Relaxed structures from a DFT study of these cases:
- an O vacancy with added 2 F near the interface of amorphous SiO2 on amorphous InGaZnO4
- an O vacancy near the interface of amorphous SiO2 on amorphous InGaZnO4

They can include metastable forms and reference structures, such as a clean host or a free molecule. Learned potentials proposed many of the starting structures, and made any amorphous part.

A periodic cell (F2Ga20In20O149Si35Zn20), relaxed in r2SCAN:
246
Lattice="11 0 0 0 11 0 0 0 26.3236" pbc="T T T"
O 4.876 10.277 0
Si 9.346 10.02 0.094
O 7.64 9.817 0.218
O 9.683 0.534 0.319
O 6.819 1.84 0.386
O 4.717 3.642 0.503
Zn 0.53 5.79 0.494
O 9.677 6.342 0.549
O 1.688 7.485 0.542
Zn 8.92 2.171 0.666
O 2.211 2.556 0.731
Ga 6.377 0.119 0.763
O 2.226 10.454 0.818
In 5.358 5.64 0.86
F 6.778 7.257 1.164
O 10.135 9.104 1.189
Ga 1.048 8.771 1.91
In 8.978 7.509 2.011
Zn 2.829 3.947 2.089
In 1.941 1.04 2.207
O 9.009 3.275 2.215
O 0.976 4.784 2.193
O 6.082 10.756 2.508
O 4.25 5.386 2.62
Zn 4.627 9.421 2.788
Ga 10.657 3.631 2.923
O 2.796 8.509 2.851
O 0.091 7.574 3.106
O 0.807 10.297 3.121
O 0.371 1.974 3.206
O 5.963 2.825 3.162
F 9.157 5.857 3.258
O 3.535 10.991 3.372
Zn 7.832 2.515 3.518
O 3.064 2.595 3.494
O 8.181 8.543 3.637
Ga 5.441 4.465 3.809
Zn 3.672 7.005 3.777
Zn 7.45 10.274 3.888
Zn 0.742 5.912 3.983
In 5.079 1.195 4.079
O 6.782 5.63 4.103
O 8.556 0.845 4.229
Ga 2.261 9.9 4.199
O 5.142 8.233 4.294
In 10.642 0.629 4.644
O 10.523 4.364 4.656
In 9.952 8.174 4.805
O 2.433 6.11 4.931
Zn 6.824 7.405 4.934
Ga 2.565 2.211 5.231
In 8.475 4.976 5.225
O 6.207 10.863 5.304
O 1.728 0.567 5.415
O 4.656 4.429 5.46
O 7.328 3.17 5.572
O 2.656 9.013 5.721
O 10.574 9.848 5.747
O 4.23 1.792 5.943
O 8.597 6.97 5.888
Zn 5.045 9.319 6.014
O 0.197 6.974 6.079
Ga 3.126 4.97 6.325
In 7.942 1.249 6.376
O 10.11 1.788 6.363
O 1.875 3.522 6.383
Zn 10.85 3.591 6.476
Ga 1.888 7.531 6.522
Ga 5.668 3.542 6.766
O 6.221 7.955 6.976
O 9.395 4.773 7.278
In 2.006 10.489 7.281
O 3.023 6.4 7.449
Ga 9.972 6.611 7.484
O 8.176 10.515 7.511
O 6.139 1.85 7.606
Zn 10.046 9.824 7.623
O 4.244 10.145 7.602
Ga 4.51 0.971 7.707
O 6.56 4.938 7.693
O 4.013 3.893 7.937
Ga 7.531 8.835 7.916
O 1.554 8.608 8.164
O 2.74 1.253 8.259
O 9.231 8.124 8.293
Zn 10.335 1.619 8.412
Ga 2.378 3.035 8.446
Zn 5.653 6.621 8.389
O 8.488 2.239 8.475
O 0.32 10.973 8.492
Ga 7.97 4.062 8.58
O 0.358 6.138 8.745
O 0.524 3.24 8.758
Ga 6.835 1.489 9.41
In 2.268 6.964 9.402
O 4.334 7.639 9.499
O 6.842 9.081 9.625
O 5.047 0.722 9.691
Ga 10.761 4.684 9.666
Zn 4.83 4.105 9.837
In 4.764 9.615 9.763
O 6.624 3.315 9.93
O 8.931 4.924 9.932
Zn 0.904 9.653 9.993
O 3.102 3.051 10.254
O 6.266 6.117 10.438
O 3.461 5.571 10.585
O 2.833 10.123 10.739
O 7.668 0.711 10.863
In 3.112 1.135 10.949
In 8.353 9.646 10.916
O 10.3 10.343 10.877
O 1.364 8.014 11.082
Ga 7.912 5.861 11.222
O 0.52 4.993 11.325
Ga 4.759 6.741 11.319
O 9.757 2.536 11.421
Zn 2.347 4.282 11.533
O 8.954 7.314 11.671
Ga 10.555 0.913 11.839
In 7.724 2.683 11.805
O 1.253 1.611 11.962
O 4.752 8.516 12.032
In 0.12 6.926 12.349
O 5.697 2.53 12.35
Zn 10.559 3.854 12.613
O 7.602 4.662 12.594
In 2.682 8.95 12.713
O 7.568 9.491 12.843
O 3.584 1.12 13.034
O 4.553 5.733 13.075
O 9.91 0.077 13.426
O 2.172 6.883 13.386
Si 5.085 1.547 13.522
O 2.433 4.183 13.463
Ga 5.743 9.209 13.517
O 5.91 0.146 13.642
O 10.228 5.516 13.647
Zn 8.499 7.908 13.554
Zn 7.89 0.228 13.725
O 10.394 8.41 13.705
O 1.359 10.183 13.748
In 5.937 4.226 13.886
Si 3.099 5.639 13.889
In 1.888 2.041 13.979
O 8.197 2.123 14.01
O 10.842 2.704 14.143
Si 10.827 9.907 14.146
O 6.616 7.752 14.383
O 4.056 9.22 14.491
O 5.06 2.539 14.773
Si 9.448 2.568 14.971
Si 9.743 5.471 15.187
O 8.635 6.664 15.402
O 9.073 4.046 15.538
O 6.342 5.297 15.532
O 3.406 5.659 15.479
Si 6.979 6.733 15.606
O 10.388 10.055 15.719
O 2.078 2.025 15.964
O 0.018 5.707 16.136
Si 4.032 9.694 16.056
O 9.703 1.575 16.218
O 5.369 10.585 16.242
O 7.896 10.766 16.424
O 2.725 10.525 16.491
Si 9.497 0.03 16.643
Si 3.581 5.115 16.998
O 6.629 7.412 17.028
Si 2.451 1.009 17.127
O 4.394 3.745 17.051
O 4.193 8.461 17.076
Si 6.507 0.182 17.193
O 6.309 1.78 17.344
O 2.083 4.927 17.614
Si 0.583 5.524 17.624
Si 4.964 2.518 17.901
Si 5.235 7.503 17.851
O 3.782 1.416 17.983
O 4.429 6.116 17.958
O 1.257 0.937 18.221
O 9.891 10.8 18.186
O 0.614 7.018 18.262
O 10.592 4.582 18.503
O 6.466 10.53 18.675
Si 10.907 0.727 19.054
O 10.084 2.1 19.32
O 5.714 8.079 19.3
O 5.382 3.064 19.38
O 2.647 8.156 19.584
Si 1.218 7.397 19.695
Si 10.358 3.615 19.776
Si 5.897 9.603 19.858
O 3.132 3.917 20.416
O 4.399 9.99 20.361
O 0.257 0.026 20.463
O 1.453 6.036 20.523
O 0.213 8.384 20.492
Si 4.722 3.824 20.624
O 0.667 3.553 20.706
O 9.153 4.183 20.733
O 5.215 5.362 20.787
Si 3.369 8.855 20.863
Si 1.829 4.578 21.075
O 6.826 9.751 21.166
Si 0.63 9.721 21.322
O 4.073 7.67 21.741
O 2.207 9.611 21.698
O 5.029 3.028 21.997
Si 5.037 6.4 22.009
Si 8.88 3.957 22.309
O 6.539 6.909 22.285
O 7.61 3.001 22.509
O 2 4.762 22.667
O 10.856 9.768 22.721
Si 6.802 10.344 22.688
O 6.125 0.81 22.751
Si 6.17 2.4 22.94
O 8.917 7.986 22.855
O 10.21 3.397 23.023
O 8.547 5.374 23.136
O 8.367 10.563 23.085
Si 7.824 6.87 23.215
O 4.458 5.564 23.303
Si 9.46 9.426 23.408
O 6.085 9.343 23.71
Si 3.006 5.06 23.877
O 5.871 2.809 24.48
Si 10.681 3.396 24.585
O 0.84 2.287 24.8
O 3.049 3.691 24.753
O 2.51 6.343 24.755
O 7.433 6.924 24.799
O 9.701 9.342 24.992
O 0.09 4.87 25.119
O 2.958 9.082 25.084
O 3.115 0.943 25.154
Si 2.338 2.379 25.439
O 9.253 3.167 25.37
In 8.739 5.242 25.513
In 6.177 8.499 25.539
Si 2.867 7.581 25.732
Si 3.261 10.486 25.898
Si 6.04 3.138 26.05
O 4.451 7.3 26.227
O 6.939 4.515 26.28

A periodic cell (F2Ga20In20O149Si35Zn20), relaxed in r2SCAN:
246
Lattice="11 0 0 0 11 0 0 0 26.3236" pbc="T T T"
Si 9.318 10.041 0.127
O 7.626 9.876 0.186
O 6.808 1.88 0.328
O 9.704 0.509 0.545
Zn 0.581 5.74 0.499
O 1.657 7.471 0.501
Zn 8.872 2.155 0.644
O 4.664 3.588 0.552
Ga 6.348 0.161 0.74
O 2.123 2.528 0.738
In 5.311 5.649 0.743
O 2.182 10.446 0.807
O 9.717 5.981 0.968
O 10.084 8.991 1.138
F 7.156 6.509 1.287
F 5.672 8.41 1.382
Ga 0.997 8.733 1.897
Zn 2.991 3.87 2.013
In 8.951 7.461 2.071
In 1.934 1.007 2.206
O 9.062 3.275 2.203
O 1.114 4.765 2.21
O 6.153 10.948 2.518
O 4.36 5.419 2.603
Zn 4.731 9.393 2.748
Ga 10.717 3.65 2.865
O 2.659 8.43 2.878
O 10.941 7.494 3.126
O 0.771 10.274 3.132
O 6.052 2.896 3.161
O 0.482 2.051 3.318
O 3.583 10.9 3.32
O 3.182 2.515 3.437
Zn 7.898 2.498 3.505
Zn 3.713 7.002 3.714
O 8.202 8.54 3.673
Ga 5.612 4.564 3.764
Zn 0.831 5.928 3.942
Zn 7.46 10.302 3.852
In 5.09 1.235 3.993
O 7.061 5.66 4.017
O 8.611 0.834 4.25
Ga 2.29 9.847 4.15
O 5.153 8.221 4.321
O 10.387 4.56 4.511
In 10.692 0.647 4.662
O 2.471 6.152 4.923
Zn 6.856 7.422 4.93
In 9.989 8.231 4.876
Ga 2.613 2.228 5.182
O 6.214 10.89 5.279
O 1.801 0.582 5.381
O 4.793 4.583 5.423
In 8.423 4.949 5.449
O 7.331 3.137 5.585
O 2.674 9.039 5.722
O 10.628 9.892 5.814
O 4.317 1.907 5.913
O 8.643 6.988 5.911
Zn 5.068 9.335 5.99
O 0.244 7.012 6.111
O 10.153 1.884 6.32
O 1.912 3.582 6.268
Zn 10.915 3.675 6.33
Ga 3.204 5.005 6.278
In 7.958 1.228 6.366
Ga 1.944 7.549 6.522
Ga 5.667 3.501 6.711
O 6.251 7.943 6.968
In 2.017 10.507 7.249
O 9.503 4.782 7.312
O 3.059 6.404 7.446
Ga 10.041 6.645 7.521
O 8.194 10.506 7.504
O 6.173 1.827 7.62
O 6.64 4.91 7.632
O 4.274 10.153 7.582
Ga 4.543 0.972 7.672
Zn 10.066 9.86 7.695
O 4.049 3.922 7.895
Ga 7.552 8.826 7.916
O 2.777 1.289 8.179
O 1.597 8.635 8.18
Zn 10.4 1.688 8.347
O 9.26 8.142 8.319
Ga 2.432 3.06 8.438
Zn 5.678 6.602 8.364
O 0.363 0.028 8.484
O 8.525 2.224 8.461
Ga 7.982 4.023 8.61
O 0.596 3.274 8.744
O 0.39 6.171 8.787
Ga 6.855 1.458 9.409
In 2.3 6.98 9.404
O 4.369 7.633 9.492
O 6.858 9.072 9.621
O 5.055 0.715 9.691
Ga 10.788 4.687 9.654
In 4.778 9.613 9.747
Zn 4.867 4.116 9.842
O 6.648 3.295 9.923
O 8.953 4.921 9.925
Zn 0.945 9.663 9.983
O 3.155 3.049 10.238
O 6.263 6.071 10.419
O 3.471 5.569 10.576
O 2.854 10.127 10.732
O 10.316 10.329 10.84
O 7.687 0.688 10.863
In 8.375 9.612 10.921
In 3.151 1.135 10.953
O 1.384 8.019 11.089
Ga 7.918 5.844 11.213
O 0.533 4.983 11.323
Ga 4.769 6.734 11.315
O 9.765 2.534 11.402
Zn 2.361 4.27 11.516
O 8.947 7.306 11.66
Ga 10.565 0.906 11.796
In 7.734 2.66 11.812
O 1.266 1.606 11.933
O 4.753 8.503 12.033
O 5.697 2.507 12.336
In 0.132 6.919 12.341
Zn 10.566 3.848 12.603
O 7.6 4.647 12.582
In 2.681 8.947 12.718
O 7.57 9.47 12.841
O 3.59 1.107 13.038
O 4.55 5.721 13.071
O 9.911 0.072 13.383
O 2.436 4.166 13.446
O 2.17 6.872 13.379
Si 5.093 1.532 13.521
Ga 5.737 9.199 13.52
O 5.914 0.13 13.638
O 10.221 5.513 13.636
Zn 8.498 7.888 13.558
Zn 7.895 0.208 13.706
O 10.395 8.407 13.683
O 1.353 10.188 13.749
In 5.936 4.215 13.877
Si 3.092 5.624 13.882
In 1.879 2.019 13.963
O 8.194 2.104 13.99
O 10.837 2.695 14.13
Si 10.816 9.907 14.128
O 6.595 7.74 14.378
O 4.042 9.225 14.492
O 5.084 2.526 14.769
Si 9.44 2.559 14.954
Si 9.725 5.463 15.173
O 8.614 6.657 15.382
O 9.053 4.037 15.509
O 6.33 5.282 15.526
O 3.376 5.649 15.475
Si 6.957 6.721 15.6
O 10.34 10.051 15.69
O 2.086 2.019 15.942
O 10.985 5.698 16.138
Si 4.007 9.694 16.062
O 9.687 1.569 16.203
O 5.337 10.594 16.25
O 7.862 10.776 16.434
O 2.698 10.519 16.506
Si 9.467 0.027 16.635
O 4.347 3.729 17.03
Si 3.535 5.101 16.995
O 6.601 7.394 17.022
Si 2.426 1.014 17.124
O 4.172 8.452 17.07
Si 6.474 0.182 17.211
O 6.273 1.779 17.379
O 2.036 4.919 17.612
Si 0.533 5.516 17.633
Si 5.205 7.483 17.845
Si 4.922 2.527 17.912
O 3.745 1.418 18
O 4.394 6.098 17.95
O 1.208 0.98 18.192
O 9.875 10.797 18.173
O 0.572 7.01 18.265
O 10.525 4.591 18.513
O 6.434 10.507 18.682
Si 10.867 0.755 19.037
O 10.008 2.108 19.298
O 5.685 8.048 19.294
O 5.323 3.121 19.375
O 2.604 8.106 19.607
Si 1.145 7.403 19.707
Si 10.274 3.618 19.784
Si 5.866 9.568 19.859
O 0.245 0.075 20.447
O 3.083 4.064 20.365
O 0.153 8.44 20.449
O 4.364 9.955 20.353
Si 4.66 3.881 20.619
O 1.294 6.06 20.587
O 0.61 3.535 20.678
O 9.067 4.172 20.749
O 5.246 5.38 20.853
Si 3.326 8.834 20.871
Si 1.74 4.592 21.064
O 6.796 9.686 21.167
Si 0.59 9.757 21.299
O 2.163 9.613 21.683
O 4.025 7.663 21.769
O 4.882 3.02 21.968
Si 4.99 6.402 22.08
Si 8.756 4.012 22.336
O 6.447 6.945 22.481
O 6.082 0.818 22.585
O 7.447 3.108 22.569
O 1.902 4.67 22.662
O 10.807 9.811 22.689
Si 6.761 10.355 22.66
Si 6.03 2.386 22.901
O 8.864 8.043 22.914
O 10.083 3.42 23.034
O 8.319 10.615 23.067
O 8.493 5.434 23.158
O 4.342 5.534 23.314
Si 7.797 6.916 23.325
Si 9.424 9.495 23.411
O 6.04 9.414 23.732
Si 2.874 5.079 23.865
O 5.616 2.618 24.452
Si 10.557 3.476 24.589
O 2.305 6.418 24.607
O 0.713 2.369 24.816
O 2.914 3.776 24.842
O 7.496 7.03 24.936
O 9.728 9.493 24.986
O 2.938 0.969 25.094
O 10.947 4.963 25.118
O 2.921 9.113 25.067
Si 2.212 2.408 25.44
O 9.164 3.221 25.412
Si 2.787 7.581 25.628
In 6.047 8.585 25.569
In 8.649 5.291 25.722
O 6.741 4.508 25.948
Si 3.192 10.538 25.862
Si 5.919 3.088 25.965
O 4.37 7.16 25.959
O 4.815 10.465 26.227

A periodic cell (F2Ga20In20O149Si35Zn20), relaxed in HSE06:
246
Lattice="11 0 0 0 11 0 0 0 26.3236" pbc="T T T"
Si 9.325 10.03 0.111
O 7.637 9.87 0.183
O 6.816 1.873 0.339
O 9.716 0.499 0.498
O 4.681 3.591 0.541
Zn 0.56 5.753 0.505
O 1.666 7.478 0.514
Zn 8.888 2.147 0.608
Ga 6.353 0.15 0.737
O 2.142 2.516 0.731
In 5.313 5.635 0.754
O 2.252 10.468 0.814
O 9.686 6.004 0.941
O 10.087 8.995 1.136
F 7.114 6.569 1.308
F 5.646 8.483 1.355
Ga 0.995 8.71 1.925
Zn 2.983 3.855 2.022
In 8.944 7.481 2.047
In 1.949 0.995 2.207
O 9.079 3.241 2.191
O 1.094 4.749 2.208
O 6.149 10.952 2.515
O 4.362 5.399 2.61
Zn 4.725 9.389 2.777
Ga 10.72 3.62 2.869
O 2.65 8.418 2.903
O 10.926 7.478 3.123
O 0.784 10.266 3.115
O 6.039 2.873 3.196
O 0.481 2.019 3.308
O 3.166 2.493 3.439
O 3.581 10.889 3.356
Zn 7.891 2.482 3.476
Zn 3.702 6.987 3.732
O 8.204 8.534 3.657
Ga 5.595 4.54 3.785
Zn 7.465 10.305 3.845
Zn 0.821 5.907 3.943
In 5.087 1.214 4.007
O 7.046 5.622 4.031
Ga 2.277 9.841 4.166
O 8.608 0.839 4.256
O 5.15 8.203 4.335
O 10.379 4.531 4.508
In 10.684 0.64 4.66
O 2.457 6.135 4.935
Zn 6.858 7.399 4.911
In 9.972 8.201 4.867
Ga 2.605 2.2 5.185
O 6.217 10.882 5.276
O 1.779 0.562 5.39
O 4.775 4.563 5.442
In 8.431 4.933 5.438
O 7.327 3.143 5.614
O 2.642 9.028 5.736
O 10.601 9.873 5.765
O 4.304 1.88 5.905
O 8.633 6.963 5.881
Zn 5.095 9.327 6.003
O 0.23 7.012 6.117
O 10.143 1.866 6.322
O 1.901 3.561 6.251
Zn 10.907 3.656 6.339
Ga 3.182 4.982 6.289
In 7.955 1.236 6.367
Ga 1.93 7.535 6.536
Ga 5.668 3.506 6.728
O 6.268 7.949 6.994
O 9.491 4.784 7.309
In 2.013 10.489 7.258
O 3.021 6.376 7.459
Ga 10.041 6.632 7.524
O 8.203 10.511 7.48
O 6.153 1.826 7.622
Zn 10.067 9.846 7.648
O 4.271 10.15 7.581
Ga 4.527 0.969 7.659
O 6.617 4.899 7.671
O 4.021 3.89 7.901
Ga 7.56 8.848 7.926
O 2.763 1.27 8.158
O 1.607 8.625 8.197
O 9.257 8.135 8.287
Zn 10.386 1.669 8.351
Zn 5.719 6.619 8.402
O 0.35 -0.001 8.478
O 8.507 2.223 8.461
Ga 2.417 3.026 8.457
Ga 7.974 4.016 8.618
O 0.586 3.266 8.742
O 0.386 6.167 8.798
Ga 6.821 1.477 9.411
In 2.306 6.973 9.412
O 4.368 7.637 9.51
O 6.863 9.117 9.624
O 5.035 0.711 9.691
Ga 10.794 4.682 9.66
In 4.764 9.617 9.726
Zn 4.841 4.083 9.828
O 6.635 3.299 9.938
O 8.96 4.892 9.932
Zn 0.936 9.648 10.003
O 3.131 3.013 10.252
O 6.302 6.121 10.436
O 3.501 5.555 10.57
O 7.67 0.714 10.847
O 2.866 10.121 10.755
In 8.354 9.684 10.93
O 10.309 10.339 10.865
In 3.164 1.118 11.008
O 1.393 7.995 11.105
Ga 7.942 5.828 11.224
O 0.539 4.968 11.329
Ga 4.788 6.729 11.32
O 9.778 2.497 11.447
Zn 2.373 4.277 11.52
O 8.983 7.263 11.687
In 7.751 2.642 11.823
Ga 10.591 0.886 11.861
O 1.29 1.574 11.993
O 4.752 8.477 12.068
O 5.729 2.489 12.355
In 0.134 6.904 12.355
Zn 10.577 3.832 12.619
O 7.608 4.621 12.577
In 2.696 8.909 12.734
O 7.577 9.473 12.838
O 3.618 1.128 13.073
O 4.569 5.699 13.075
O 9.935 0.034 13.43
O 2.194 6.848 13.384
Si 5.128 1.53 13.545
O 2.463 4.158 13.452
Zn 8.511 7.886 13.548
Ga 5.75 9.188 13.534
O 5.933 0.121 13.667
O 10.25 5.49 13.657
O 10.406 8.375 13.715
Zn 7.913 0.185 13.786
O 1.371 10.12 13.771
In 5.963 4.213 13.882
Si 3.118 5.611 13.891
In 1.915 2.05 13.996
O 8.236 2.085 14.008
O 10.868 2.682 14.151
Si 10.839 9.866 14.164
O 6.642 7.754 14.407
O 4.069 9.22 14.513
O 5.135 2.532 14.781
Si 9.474 2.541 14.972
Si 9.753 5.444 15.191
O 8.645 6.633 15.4
O 9.088 4.016 15.531
O 6.353 5.29 15.515
O 3.399 5.63 15.481
Si 6.997 6.716 15.614
O 10.363 10.021 15.725
O 2.107 1.984 15.966
Si 4.041 9.683 16.08
O 9.725 1.547 16.215
O 0.012 5.687 16.152
O 5.363 10.591 16.272
O 7.888 10.783 16.443
O 2.733 10.497 16.538
Si 9.495 0.012 16.656
O 4.36 3.719 17.048
Si 3.562 5.097 17.004
O 6.645 7.373 17.041
Si 2.45 0.988 17.15
O 4.22 8.438 17.076
Si 6.499 0.18 17.229
O 6.288 1.772 17.404
O 2.065 4.931 17.622
Si 0.559 5.515 17.645
Si 4.936 2.518 17.93
O 4.429 6.091 17.949
Si 5.247 7.47 17.853
O 3.763 1.409 18.021
O 1.235 0.945 18.217
O 9.89 10.792 18.195
O 0.585 7.008 18.275
O 10.556 4.584 18.52
O 6.47 10.498 18.691
Si 10.889 0.742 19.056
O 10.045 2.103 19.306
O 5.72 8.042 19.299
O 5.332 3.112 19.39
O 2.618 8.112 19.604
Si 1.168 7.399 19.712
Si 10.297 3.614 19.787
Si 5.893 9.561 19.862
O 4.39 9.946 20.348
O 3.093 4.028 20.405
O 0.251 0.062 20.469
O 0.179 8.429 20.462
Si 4.673 3.863 20.638
O 1.336 6.054 20.579
O 0.621 3.542 20.695
O 9.082 4.167 20.738
O 5.241 5.367 20.857
Si 3.346 8.834 20.865
Si 1.754 4.59 21.08
O 6.819 9.693 21.167
Si 0.614 9.744 21.31
O 2.189 9.616 21.678
O 4.039 7.662 21.759
O 4.919 3.004 21.98
Si 4.994 6.397 22.075
Si 8.776 4.008 22.323
O 6.454 6.928 22.465
O 6.115 0.807 22.622
O 7.482 3.087 22.554
O 1.901 4.694 22.676
O 10.839 9.778 22.704
Si 6.796 10.348 22.662
Si 6.069 2.379 22.91
O 8.875 8.026 22.899
O 10.105 3.429 23.023
O 8.496 5.425 23.143
O 8.357 10.601 23.052
O 4.34 5.543 23.312
Si 7.801 6.907 23.308
Si 9.444 9.469 23.404
O 6.093 9.389 23.724
Si 2.88 5.086 23.874
O 5.671 2.643 24.457
Si 10.569 3.486 24.577
O 2.322 6.417 24.634
O 0.722 2.384 24.818
O 2.923 3.775 24.837
O 7.498 7.014 24.916
O 9.725 9.453 24.981
O 2.939 0.971 25.071
O 10.939 4.971 25.114
O 2.94 9.11 25.081
Si 2.223 2.407 25.435
O 9.174 3.229 25.389
Si 2.803 7.584 25.649
In 6.058 8.581 25.558
In 8.662 5.291 25.688
Si 3.221 10.551 25.848
Si 5.948 3.092 25.978
O 6.773 4.508 26.002
O 4.382 7.153 25.981
O 4.848 10.491 26.166

A periodic cell (F2Ga20In20O149Si35Zn20), relaxed in HSE06:
246
Lattice="11 0 0 0 11 0 0 0 26.3236" pbc="T T T"
Si 9.315 10.044 0.109
O 7.63 9.95 0.189
O 6.718 1.905 0.427
O 9.777 0.495 0.49
O 4.606 3.737 0.48
Zn 8.847 2.104 0.596
Zn 0.391 5.708 0.615
O 1.242 7.539 0.555
Ga 6.249 0.158 0.688
O 2.151 2.432 0.712
In 5.139 5.823 0.75
O 3.89 7.557 0.88
O 9.472 5.896 1.037
O 2.753 10.464 0.989
F 6.722 7.362 1.095
O 9.906 8.952 1.168
Zn 2.905 3.824 2.001
In 8.713 7.43 2.027
Ga 0.662 8.581 2.076
In 1.9 0.942 2.221
O 9.001 3.144 2.2
O 0.983 4.697 2.24
Zn 4.13 9.288 2.397
O 5.802 10.684 2.369
O 4.226 5.311 2.625
Ga 10.622 3.558 2.893
O 2.307 8.331 3.037
O 0.623 10.273 3.037
O 5.888 2.731 3.172
O 10.651 7.379 3.19
O 0.418 1.979 3.343
O 3.064 2.435 3.428
Zn 7.753 2.431 3.445
O 3.371 10.794 3.506
O 8.004 8.502 3.611
Ga 5.457 4.421 3.732
Zn 3.53 6.907 3.695
Zn 7.191 10.228 3.743
O 6.925 5.523 3.843
In 4.912 1.092 3.988
Zn 0.648 5.86 4.003
O 8.423 0.735 4.168
O 4.962 8.16 4.171
Ga 2.015 9.806 4.261
O 10.239 4.469 4.518
In 10.499 0.58 4.6
Zn 6.631 7.32 4.733
In 9.699 8.129 4.916
O 2.302 6.08 4.958
Ga 2.443 2.119 5.16
O 6.067 10.825 5.244
O 1.587 0.498 5.43
O 4.67 4.521 5.414
In 8.276 4.902 5.379
O 7.201 3.106 5.561
O 10.527 9.781 5.671
O 8.319 6.91 5.796
O 2.517 8.955 5.784
O 4.145 1.812 5.886
Zn 4.9 9.238 5.904
O 0.045 6.951 6.133
O 1.766 3.491 6.239
In 7.794 1.167 6.297
O 9.966 1.801 6.265
Zn 10.761 3.584 6.326
Ga 3.064 4.912 6.279
Ga 1.773 7.453 6.534
Ga 5.557 3.472 6.703
O 6.08 7.935 6.978
O 9.351 4.754 7.272
In 1.924 10.422 7.296
O 8.131 10.424 7.349
O 2.876 6.303 7.46
Ga 4.412 0.926 7.613
O 6.039 1.789 7.577
O 6.503 4.86 7.646
Ga 9.977 6.534 7.612
Zn 9.985 9.765 7.569
O 4.17 10.107 7.556
Ga 7.433 8.799 7.848
O 3.902 3.831 7.865
O 2.662 1.205 8.187
O 9.133 8.061 8.208
O 1.468 8.554 8.22
Zn 10.243 1.59 8.303
O 8.386 2.189 8.427
Ga 2.299 2.964 8.435
Zn 5.637 6.585 8.372
O 0.217 10.932 8.443
Ga 7.887 3.996 8.58
O 0.464 3.184 8.717
O 0.312 6.074 8.841
Ga 6.71 1.484 9.384
In 2.246 6.922 9.42
O 4.298 7.603 9.5
O 6.808 9.145 9.568
O 4.955 0.688 9.671
Ga 10.731 4.576 9.708
In 4.699 9.588 9.685
Zn 4.738 4.042 9.791
O 6.539 3.299 9.907
O 8.897 4.833 9.913
Zn 0.851 9.595 10.008
O 3.033 2.985 10.227
O 6.304 6.163 10.412
O 3.486 5.515 10.569
O 2.806 10.088 10.74
O 7.604 0.74 10.803
In 8.284 9.74 10.874
O 10.259 10.338 10.881
In 3.114 1.087 10.989
O 1.358 7.959 11.105
Ga 7.923 5.817 11.207
O 0.511 4.917 11.343
Ga 4.776 6.711 11.301
O 9.755 2.479 11.454
Zn 2.35 4.25 11.535
O 9.004 7.212 11.687
In 7.724 2.639 11.791
Ga 10.575 0.872 11.89
O 1.272 1.555 12.01
O 4.742 8.472 12.043
O 5.717 2.508 12.344
In 0.122 6.879 12.37
Zn 10.536 3.817 12.646
O 7.612 4.605 12.563
In 2.693 8.896 12.724
O 7.582 9.485 12.799
O 3.615 1.128 13.052
O 4.59 5.7 13.057
O 2.21 6.844 13.374
O 9.935 0.024 13.465
Si 5.126 1.531 13.522
O 2.489 4.159 13.463
Zn 8.521 7.9 13.505
Ga 5.766 9.184 13.493
O 5.946 0.129 13.616
O 10.295 5.474 13.694
O 10.408 8.369 13.734
Zn 7.919 0.191 13.82
O 1.379 10.101 13.774
In 5.978 4.209 13.886
Si 3.147 5.616 13.883
In 1.928 2.055 14.001
O 8.251 2.099 14.041
O 10.88 2.671 14.156
Si 10.851 9.855 14.189
O 6.684 7.761 14.383
O 4.116 9.213 14.504
O 5.138 2.522 14.769
Si 9.498 2.55 15
Si 9.801 5.457 15.229
O 8.687 6.638 15.405
O 6.385 5.308 15.501
O 3.456 5.665 15.468
O 9.143 4.027 15.575
Si 7.044 6.729 15.596
O 10.406 10.028 15.76
O 2.124 2.006 15.971
Si 4.115 9.722 16.055
O 9.788 1.568 16.244
O 0.058 5.734 16.188
O 5.411 10.679 16.204
O 7.936 10.842 16.422
O 2.795 10.52 16.494
Si 9.547 0.037 16.683
O 4.427 3.764 17.04
Si 3.644 5.15 16.994
O 6.719 7.402 17.021
Si 2.503 0.996 17.131
O 4.329 8.521 17.098
Si 6.536 0.252 17.184
O 6.33 1.838 17.426
O 2.157 4.985 17.626
Si 0.656 5.574 17.663
Si 4.963 2.565 17.948
O 4.51 6.149 17.934
Si 5.34 7.522 17.856
O 3.808 1.439 18
O 1.312 0.881 18.213
O 9.927 10.831 18.233
O 0.7 7.065 18.297
O 10.695 4.627 18.556
O 6.494 10.532 18.617
Si 10.98 0.745 19.079
O 10.221 2.148 19.318
O 5.84 8.081 19.3
O 5.271 3.16 19.427
Si 1.264 7.464 19.74
O 2.747 8.112 19.653
Si 10.45 3.652 19.815
Si 5.998 9.616 19.829
O 4.513 9.965 20.378
O 0.355 0.122 20.517
O 0.295 8.533 20.457
Si 4.729 3.921 20.726
O 3.151 4.193 20.654
O 9.177 4.159 20.699
O 1.342 6.151 20.658
O 0.713 3.641 20.812
O 5.399 5.387 20.922
Si 3.484 8.844 20.903
O 6.997 9.868 21.057
Si 1.781 4.739 21.268
Si 0.76 9.807 21.347
O 2.334 9.655 21.699
O 4.191 7.691 21.808
O 5.001 3.01 22.027
Si 5.103 6.399 22.154
Si 8.898 4.03 22.279
O 7.557 3.206 22.55
O 6.571 6.894 22.591
Si 7.02 10.473 22.567
O 6.286 0.899 22.71
O 9.007 8.134 22.738
O 0.04 9.807 22.778
O 1.832 4.98 22.872
O 8.591 10.73 22.913
Si 6.182 2.473 22.966
O 10.175 3.391 23.026
O 8.729 5.487 23.018
Si 8.037 6.947 23.221
O 4.331 5.516 23.297
Si 9.579 9.539 23.354
O 6.388 9.428 23.574
Si 2.949 5.081 24.033
O 5.833 2.821 24.511
Si 10.569 3.406 24.596
O 2.95 3.603 24.728
O 0.71 2.295 24.845
O 7.943 7.067 24.848
O 9.685 9.488 24.96
O 2.946 0.845 25.07
O 10.909 4.885 25.201
O 2.673 6.217 25.2
F 5.318 6.897 25.229
O 2.85 8.991 25.209
O 9.128 3.149 25.34
Si 2.235 2.3 25.415
In 6.45 8.585 25.363
In 8.677 5.231 25.628
Si 3.347 10.44 25.82
O 5 10.296 25.934
Si 5.956 3.219 26.073
Si 2.687 7.611 26.094
O 6.816 4.604 26.294
